Relaxed structures from a DFT study of an O vacancy near the interface of Si4O5N2 on Si(001)

They can include metastable forms and reference structures, such as a clean host or a free molecule. Learned potentials proposed many of the starting structures, and made any amorphous part.

A periodic cell (H12N44O107Si308), relaxed in HSE06:
471
Lattice="11.5491 11.5491 0 -11.5491 11.5491 0 -0.5436 -0.5228 28.8671" pbc="T T T"
O -0.631 7.271 0.167
O -0.63 18.837 0.177
O -8.247 11.323 0.349
O 3.293 11.323 0.348
O -11.161 11.361 0.333
O 0.385 11.362 0.343
Si -2.538 15.313 0.325
Si -1.258 11.424 0.526
Si 10.296 11.419 0.528
Si -2.256 3.818 0.567
O 5.134 6.032 0.636
Si -6.606 11.256 0.639
Si 4.933 11.252 0.635
O 5.128 17.58 0.606
Si 2.243 3.568 0.677
Si -6.98 7.546 0.676
Si 4.57 7.546 0.68
Si 2.121 15.143 0.689
Si 5.097 14.835 0.816
Si -6.3 14.866 0.869
Si -2.072 7.444 1.003
Si 2.272 7.596 1.046
Si -2.078 19 1.011
Si 2.27 19.143 1.041
Si -9.705 11.359 1.141
Si 1.839 11.363 1.148
Si 9.556 13.334 1.835
Si -2.034 13.368 1.769
O -6.001 8.072 1.865
O 5.554 8.081 1.862
Si 1.805 5.529 2.046
Si -1.995 9.573 1.974
Si 9.556 9.577 1.984
Si 5.433 16.777 2.042
Si -6.06 13.012 2.148
Si 5.459 13.018 2.134
Si -6.091 16.812 2.088
Si -2.247 16.981 2.089
Si 1.783 17.091 2.062
Si -2.17 5.506 2.22
Si -9.702 13.385 2.247
Si -6.017 9.664 2.304
Si 5.529 9.671 2.303
Si 1.826 13.391 2.253
Si 1.812 9.432 2.402
Si 1.812 20.98 2.396
Si -3.969 13.265 3.268
Si 7.565 13.274 3.264
Si -0.193 1.862 3.421
Si -4.17 5.588 3.406
Si -0.15 5.554 3.431
Si -3.933 9.644 3.398
Si 7.613 9.654 3.4
Si -0.23 13.42 3.389
Si -4.15 17.15 3.413
Si -0.219 17.075 3.366
Si 3.636 5.569 3.541
Si -0.217 9.453 3.53
Si 3.636 17.119 3.53
Si -0.213 21.003 3.532
Si -7.848 13.277 3.643
Si 3.685 13.276 3.646
Si -7.864 9.569 3.752
Si 3.685 9.571 3.755
Si -4.059 7.596 4.7
Si 7.504 7.607 4.704
Si -4.058 15.196 4.734
Si 7.489 15.196 4.739
Si -0.199 7.492 4.818
Si -3.968 11.479 4.823
Si -0.206 11.458 4.774
Si 7.571 11.489 4.821
Si 11.361 11.451 4.792
Si -0.192 15.253 4.845
Si -0.227 19.018 4.782
Si -0.175 3.703 4.868
Si 3.692 7.522 4.894
Si -7.855 15.235 4.932
Si 3.692 15.238 4.926
Si 3.691 19.067 4.888
Si -7.91 11.451 5.061
Si 3.633 11.453 5.065
Si -2.151 7.526 6.135
Si -2.148 19.081 6.139
Si -2.142 3.699 6.165
Si 1.74 3.682 6.246
Si 1.726 7.535 6.196
Si -5.912 7.554 6.188
Si 5.643 7.553 6.185
Si -5.892 11.426 6.225
Si -2.078 11.442 6.196
Si 1.649 11.442 6.248
Si 5.652 11.428 6.227
Si 9.469 11.448 6.192
Si -5.906 15.222 6.221
Si -2.144 15.248 6.162
Si 1.728 15.235 6.227
Si 5.638 15.222 6.221
Si 1.709 19.068 6.168
Si -9.886 11.436 6.258
Si -2.135 5.627 7.542
Si -2.11 9.475 7.507
Si 1.698 9.482 7.533
Si 9.44 9.481 7.507
Si -2.136 17.177 7.54
Si 1.696 21.014 7.522
Si 1.718 1.779 7.619
Si -5.906 5.627 7.555
Si 1.741 5.629 7.583
Si -5.933 9.481 7.553
Si 5.617 9.481 7.551
Si -5.925 13.315 7.596
Si -2.102 13.342 7.572
Si 1.711 13.335 7.607
Si 5.621 13.317 7.598
Si 9.449 13.343 7.573
Si -5.903 17.176 7.556
Si 1.735 17.175 7.573
Si -4.019 5.631 8.949
Si -0.2 5.633 8.926
Si 3.695 5.634 8.916
Si -7.91 9.49 8.858
Si -4.013 9.49 8.909
Si -0.199 9.487 8.902
Si 3.643 9.499 8.863
Si 7.537 9.491 8.908
Si -7.872 13.302 8.921
Si -4.016 13.308 8.945
Si 3.669 13.304 8.915
Si 7.532 13.309 8.944
Si -4.018 17.181 8.949
Si -0.201 17.182 8.923
Si 3.69 17.182 8.911
Si -0.196 21.037 8.899
Si -0.191 1.78 8.96
Si -0.192 13.331 8.958
Si -7.894 7.597 10.248
Si 3.656 7.601 10.249
Si -0.177 -0.161 10.31
Si -4.029 3.683 10.274
Si -0.176 3.698 10.293
Si -4.02 7.583 10.278
Si -0.177 7.589 10.27
Si 7.53 7.585 10.278
Si -7.894 11.376 10.276
Si -4.026 11.389 10.319
Si -0.18 11.389 10.309
Si 3.656 11.383 10.278
Si 7.523 11.39 10.319
Si -7.865 15.227 10.259
Si -4.028 15.232 10.274
Si -0.177 15.248 10.291
Si 3.68 15.227 10.255
Si -0.178 19.139 10.267
Si -2.113 3.647 11.613
Si 1.77 3.661 11.631
Si -2.089 7.61 11.625
Si 1.744 7.563 11.649
Si -5.97 7.663 11.602
Si 5.58 7.665 11.602
Si -5.951 15.235 11.623
Si -2.113 15.197 11.613
Si 1.768 15.211 11.63
Si 5.595 15.235 11.62
Si 1.743 19.112 11.648
Si -2.088 19.16 11.624
Si -9.787 11.379 11.682
Si -5.987 11.387 11.656
Si -2.095 11.396 11.681
Si 1.76 11.38 11.681
Si 5.563 11.391 11.657
Si 9.454 11.395 11.68
Si -2.066 5.617 12.834
Si -6.012 5.696 12.835
Si 5.538 5.698 12.835
Si -2.066 17.167 12.834
Si -2.104 1.764 13.05
Si 1.757 5.591 12.955
Si -5.985 13.309 13.009
Si 5.565 13.311 13.01
Si 1.756 17.141 12.956
Si 1.747 1.757 13.053
Si -9.748 9.463 13.075
Si -5.934 9.524 13.107
Si -2.102 9.496 13.073
Si 1.8 9.464 13.075
Si 5.615 9.526 13.106
Si 9.447 9.496 13.073
Si -2.106 13.314 13.05
Si 1.745 13.307 13.051
Si -4.034 5.777 14.025
Si -4.033 17.328 14.027
Si -0.211 5.442 14.24
Si -0.212 16.994 14.241
Si 3.698 5.675 14.297
Si 3.697 17.224 14.297
Si -0.182 1.712 14.433
Si -0.153 9.421 14.395
Si -4.068 13.278 14.374
Si -0.184 13.262 14.433
Si 7.482 13.278 14.374
Si -7.874 13.363 14.428
Si 3.673 13.365 14.425
Si -0.153 20.972 14.396
Si -7.837 9.459 14.521
Si 3.712 9.46 14.519
Si -3.994 9.625 14.511
Si 7.555 9.627 14.51
Si -4.218 3.866 15.274
Si -4.219 15.416 15.274
Si -0.122 7.362 15.524
Si -0.122 18.914 15.525
Si -4.015 7.541 15.577
Si 7.535 7.545 15.577
Si 3.61 3.812 15.734
Si 3.608 15.361 15.734
Si -0.264 3.618 15.823
Si -11.734 11.318 15.804
Si -0.187 11.318 15.801
Si -7.815 11.451 15.808
Si 3.732 11.453 15.805
Si -0.266 15.17 15.823
Si -7.804 7.469 15.862
Si 3.743 7.469 15.861
Si -3.931 11.54 16.052
Si 7.621 11.54 16.052
Si -2.482 3.861 16.74
Si -2.484 15.415 16.74
Si -2.062 7.073 16.767
Si -5.927 15.995 16.785
Si 5.622 15.994 16.783
Si -2.061 18.63 16.77
Si -5.758 6.794 16.942
Si 5.789 6.797 16.939
Si 1.696 6.872 16.913
Si 1.697 18.425 16.914
Si -9.801 11.742 17.014
Si 1.746 11.744 17.009
H -9.822 13.241 17.005
H 1.725 13.244 17
Si 1.704 4.37 17.053
Si 1.701 15.922 17.052
Si -5.975 11.514 17.309
Si 5.574 11.516 17.303
N -2.255 5.424 17.416
N -2.258 16.979 17.414
Si -1.872 11.512 17.471
Si 9.681 11.513 17.475
O -3.253 2.752 17.756
O -3.253 14.306 17.758
O 1.392 7.827 18.221
O -6.191 10.12 18.207
O 5.356 10.12 18.197
O 1.396 19.383 18.221
O -5.51 15.497 18.328
O 6.04 15.496 18.326
N -1.79 7.634 18.402
O -2.083 10.23 18.442
O 9.473 10.233 18.449
N -5.904 12.897 18.423
N 5.645 12.897 18.419
N -1.787 19.186 18.408
O -1.307 1.11 18.541
O 1.984 3.712 18.54
O -5.244 6.971 18.496
O 6.3 6.981 18.494
O -1.312 12.656 18.538
O 1.977 15.264 18.539
Si -4.65 14.146 18.593
Si 6.899 14.145 18.591
Si -1.848 6.013 18.949
Si -1.853 17.563 18.948
Si 1.845 11.503 19.344
Si -2.164 8.939 19.409
Si -9.7 11.503 19.351
Si -2.157 20.492 19.418
O -0.419 5.459 19.47
Si 4.426 9.949 19.541
O -0.425 17.005 19.467
O -8.125 8.672 19.564
O 3.422 8.673 19.555
Si -7.119 9.948 19.552
N -7.987 11.452 19.611
N 3.559 11.453 19.601
Si 1.817 8.372 19.674
Si 1.818 19.923 19.677
Si -7.008 12.875 19.79
Si 4.538 12.876 19.783
N 1.05 1.492 19.941
Si -4.403 7.068 19.882
N 1.046 13.04 19.937
Si -4.407 18.623 19.878
Si -0.673 1.316 20.041
Si 1.926 3.044 20.021
N -3.747 8.672 20.014
N 7.806 8.675 20.016
N -10.352 9.992 20.037
N 1.194 9.99 20.028
Si -0.677 12.862 20.037
Si 1.918 14.594 20.018
N -3.054 5.937 20.134
O -4.141 13.857 20.092
O 7.407 13.86 20.091
N -3.065 17.485 20.128
N -8.065 14.075 20.57
N 3.478 14.075 20.562
O 1.362 7.109 20.674
O -1.166 9.024 20.737
O 1.36 18.657 20.672
O -1.161 20.583 20.75
Si 0.45 5.71 20.821
O -6.134 9.714 20.809
O 5.411 9.716 20.797
O -3.988 11.246 20.832
O 7.557 11.25 20.827
Si 0.443 17.263 20.817
O -1.394 2.482 20.912
H -5.404 6.842 20.928
H 6.139 6.852 20.923
O -0.921 11.533 20.913
O 10.631 11.539 20.918
O -1.396 14.028 20.91
O 1.33 4.303 20.961
O 1.319 15.851 20.96
Si -4.533 9.742 21.076
Si 7.011 9.747 21.069
Si -0.085 10.18 21.164
Si -4.5 12.738 21.23
Si 7.046 12.741 21.228
Si -0.077 21.74 21.178
N -6.179 12.717 21.335
N 5.366 12.72 21.33
Si -2.524 5.652 21.74
Si -2.535 17.206 21.733
N -0.786 5.873 22.045
N -0.801 17.447 22.031
H -8.642 12.076 22.095
H 2.904 12.066 22.074
Si -7.663 13.165 22.073
Si 3.876 13.161 22.062
O -2.904 4.158 22.218
O -2.9 15.71 22.217
Si -2.292 2.67 22.273
Si -2.292 14.22 22.271
O -3.561 13.219 22.453
O 7.987 13.217 22.451
O -3.457 6.686 22.569
O -4.243 9.256 22.606
O 7.286 9.261 22.6
O -3.466 18.241 22.563
O 0.567 10.329 22.652
O -10.964 10.365 22.662
Si -4.328 7.807 23.326
Si 7.209 7.812 23.317
O -5.915 7.424 23.383
O 5.629 7.406 23.386
O -1.389 2.444 23.584
O -7.573 13.596 23.644
O 3.948 13.587 23.634
O -1.387 13.992 23.581
H 1.285 4.736 23.746
Si -0.582 6.145 23.741
H 1.206 16.256 23.748
Si -0.599 17.732 23.722
O -0.744 7.727 24.098
Si 1.02 10.861 24.142
O -0.748 19.309 24.104
Si -10.513 10.893 24.159
N 0.861 5.433 24.342
N 0.832 17.006 24.312
H -4.481 4.374 24.359
O 3.231 8.049 24.364
O -8.322 8.078 24.361
O -9.017 11.511 24.396
O 2.516 11.477 24.355
H -4.458 15.939 24.39
O -1.91 5.528 24.462
O -1.918 17.111 24.453
O 0.054 0.541 24.598
O 0.049 12.068 24.574
Si -6.839 7.513 24.708
Si 4.717 7.494 24.719
N -3.725 7.748 24.929
Si -7.931 12.61 24.929
Si 3.578 12.586 24.903
Si -1.034 13.196 24.939
N -3.731 19.322 24.918
Si -1.045 1.66 24.95
N 0.89 9.466 25.123
N 0.894 21.041 25.13
N -4.444 4.951 25.186
N -4.41 16.515 25.216
Si -3.168 6.087 25.323
Si -3.161 17.677 25.324
O -6.943 6.034 25.399
O 4.644 6.023 25.433
Si -0.632 8.741 25.362
O -6.599 11.848 25.448
O 4.904 11.819 25.425
Si -0.63 20.322 25.37
O -1.753 9.896 25.462
O 9.788 9.916 25.475
Si -9.357 8.482 25.562
Si 2.199 8.476 25.56
O -2.302 12.46 25.629
O 9.233 12.473 25.63
N -6.172 8.628 25.837
N 5.372 8.63 25.833
O -0.489 2.751 25.993
Si 1.369 5.521 25.995
Si -4.49 8.838 26.046
Si 7.049 8.861 26.032
N -4.267 10.56 26.05
N 7.267 10.581 26.034
O -0.442 14.283 25.971
Si 1.3 17.079 25.969
O -8.448 13.541 26.143
O 3.028 13.505 26.115
Si -5.816 5.149 26.187
O 1.81 7.056 26.238
Si -5.77 16.699 26.231
O 1.778 18.604 26.216
Si -2.633 11.008 26.266
Si 8.9 11.026 26.273
O 2.529 4.479 26.445
O 2.428 16.003 26.39
O -0.645 7.899 26.736
O -8.596 9.346 26.682
O 2.953 9.357 26.671
Si -5.598 11.487 26.692
Si 5.913 11.478 26.665
N 5.07 15.237 26.814
O -0.632 19.49 26.752
N -2.67 6.159 26.944
N -6.359 15.229 26.892
N -2.674 17.784 26.942
N 0.009 5.231 27.023
Si 3.373 14.84 27.003
N -0.061 16.787 27.002
Si -8.068 14.85 27.058
Si -7.093 9.105 27.192
Si 4.449 9.1 27.191
O 6.444 12.86 27.321
Si -0.535 15.155 27.328
Si -0.385 3.589 27.365
O -5.242 6.024 27.439
Si -1.079 6.496 27.431
O -5.025 12.844 27.379
Si -1.087 18.09 27.438
O -5.213 17.577 27.491
O -4.094 8.378 27.557
O 7.435 8.426 27.554
Si -3.911 6.797 27.949
N -6.456 10.548 27.896
N 5.082 10.544 27.891
O -2.314 10.997 27.856
O 9.213 11.019 27.866
Si -5.293 14.334 28.042
Si 6.03 14.307 27.955
O -2.004 15.061 27.985
Si -3.903 18.407 27.961
O 0.74 2.854 28.248
O 4.382 7.893 28.246
O -1.692 3.525 28.282
O -7.16 7.905 28.255
O 0.449 14.462 28.399
O -4.167 3.42 28.544
H 1.21 18.844 28.548
H 1.21 7.302 28.556
N 3.089 14.536 28.704
N -8.303 14.534 28.761
